Relaxed structures: Zn0.375Cd0.625Se/Zn0.3125Cd0.6875S0.875Se0.125 on InP(001)

Each layer is strained to the substrate's lattice, and an alloy is one quasirandom cell.

Bulk Zn0.3125Cd0.6875S0.875Se0.125, strained in its (001) plane (11 Cd, 14 S, 2 Se and 5 Zn atoms), relaxed in r2SCAN+rVV10:
32
Lattice="8.3226 0 0 0 8.3226 0 0 0 11.0423" pbc="T T T"
Cd 0.035 4.182 0.809
Cd 4.131 4.179 0.801
Zn 0.026 8.297 0.792
Cd 4.136 8.305 0.807
S 6.353 8.214 2.065
S 1.97 0.007 2.16
S 6.226 4.272 2.204
S 2.102 4.155 2.294
Zn 2.082 2.047 3.428
Cd 6.228 2.035 3.44
Zn 2.129 6.278 3.388
Zn 6.173 6.29 3.396
Se 8.32 6.23 4.625
S 4.029 1.969 4.749
S 0.12 2.097 4.686
S 4.142 6.361 4.663
Zn 4.073 8.307 6.02
Cd 0.078 0.037 6.127
Cd 4.137 4.184 6.081
Cd 0.018 4.126 6.177
Se 6.108 0.016 7.424
S 2.222 8.321 7.469
S 2.096 4.149 7.609
S 6.226 4.149 7.567
Cd 2.081 2.027 9.005
Cd 6.257 2.085 9.049
Cd 6.266 6.24 9.014
Cd 2.076 6.284 8.969
S 4.151 6.24 10.402
S 0.017 1.959 10.526
S 4.156 2.082 10.452
S 0.03 6.361 10.479

A superlattice of the two layers (30 Cd, 21 S, 27 Se and 18 Zn atoms), relaxed in r2SCAN:
96
Lattice="8.3226 0 0 0 8.3226 0 0 0 34.6151" pbc="T T T"
Cd 4.14 0.016 0.742
Cd 4.137 4.147 0.665
Zn 0.03 0.092 0.773
Cd 0.028 4.097 0.802
Se 6.35 0.138 2.208
Se 1.979 0.11 2.264
Se 6.205 4.041 2.326
Se 2.124 4.057 2.381
Cd 6.287 6.288 3.706
Zn 2.056 2.047 3.782
Zn 6.267 2.05 3.771
Cd 2.041 6.283 3.777
Se 4.166 1.957 5.104
Se 8.318 2.084 5.205
Se 4.183 6.349 5.278
Se 8.303 6.238 5.392
Zn 4.171 0.034 6.645
Zn 8.318 0.04 6.643
Cd 4.161 4.106 6.659
Zn 8.309 4.121 6.66
Se 2.082 0.015 7.982
Se 6.245 0.018 7.994
Se 1.955 4.165 8.117
Se 6.356 4.164 8.129
Cd 2.036 2.041 9.663
Cd 6.28 2.042 9.671
Cd 2.037 6.301 9.682
Cd 6.28 6.301 9.688
Se 4.157 2.095 11.205
Se 8.32 1.954 11.322
Se 4.157 6.231 11.266
Se 8.32 6.374 11.385
Cd 4.16 0.034 12.834
Zn 8.309 0.039 12.842
Cd 8.314 4.134 12.795
Cd 4.166 4.126 12.876
Se 1.96 0.126 14.305
Se 6.35 0.114 14.322
Se 2.045 4.042 14.441
Se 6.274 4.056 14.462
Cd 2.015 6.289 15.805
Zn 2.004 2.04 15.865
Zn 6.301 2.041 15.868
Cd 6.319 6.293 15.862
Se 4.152 2.042 17.123
Se 8.317 1.974 17.34
Se 4.146 6.255 17.317
Se 0.033 6.34 17.517
Cd 4.128 0.046 18.846
Cd 4.135 4.093 18.787
Zn 0.026 0.027 18.906
Cd 0.02 4.118 18.929
S 6.332 8.252 20.154
S 1.986 0.041 20.251
S 6.185 4.248 20.285
S 2.136 4.127 20.36
Zn 2.144 6.271 21.451
Zn 6.159 6.29 21.453
Cd 6.223 2.043 21.583
Zn 2.093 2.056 21.553
Se 0 6.226 22.691
S 0.127 2.097 22.814
S 4.143 6.364 22.76
S 4.027 1.971 22.89
Zn 4.071 8.299 24.145
Cd 0.08 0.015 24.24
Cd 4.139 4.198 24.204
Cd 0.017 4.146 24.291
Se 6.109 0.008 25.556
S 2.225 8.311 25.602
S 2.096 4.147 25.736
S 6.226 4.149 25.698
Cd 2.103 2.023 27.145
Cd 2.097 6.273 27.113
Cd 6.241 2.081 27.189
Cd 6.246 6.237 27.159
S 4.157 2.094 28.64
S 4.149 6.217 28.589
S 0.031 6.366 28.6
S 0.02 1.949 28.656
Cd 0.038 4.185 29.953
Zn 0.028 8.288 29.974
Cd 4.133 8.297 30.027
Cd 4.117 4.177 30.089
S 6.37 8.193 31.271
S 6.279 4.276 31.421
S 1.954 8.311 31.372
S 2.032 4.165 31.536
Zn 2.029 2.029 32.641
Cd 6.302 2.026 32.63
Zn 6.236 6.28 32.632
Zn 2.083 6.286 32.658
S 4.046 2.05 33.835
S 4.162 6.275 33.837
S 0.123 1.974 34.009
Se 8.319 6.351 34.023
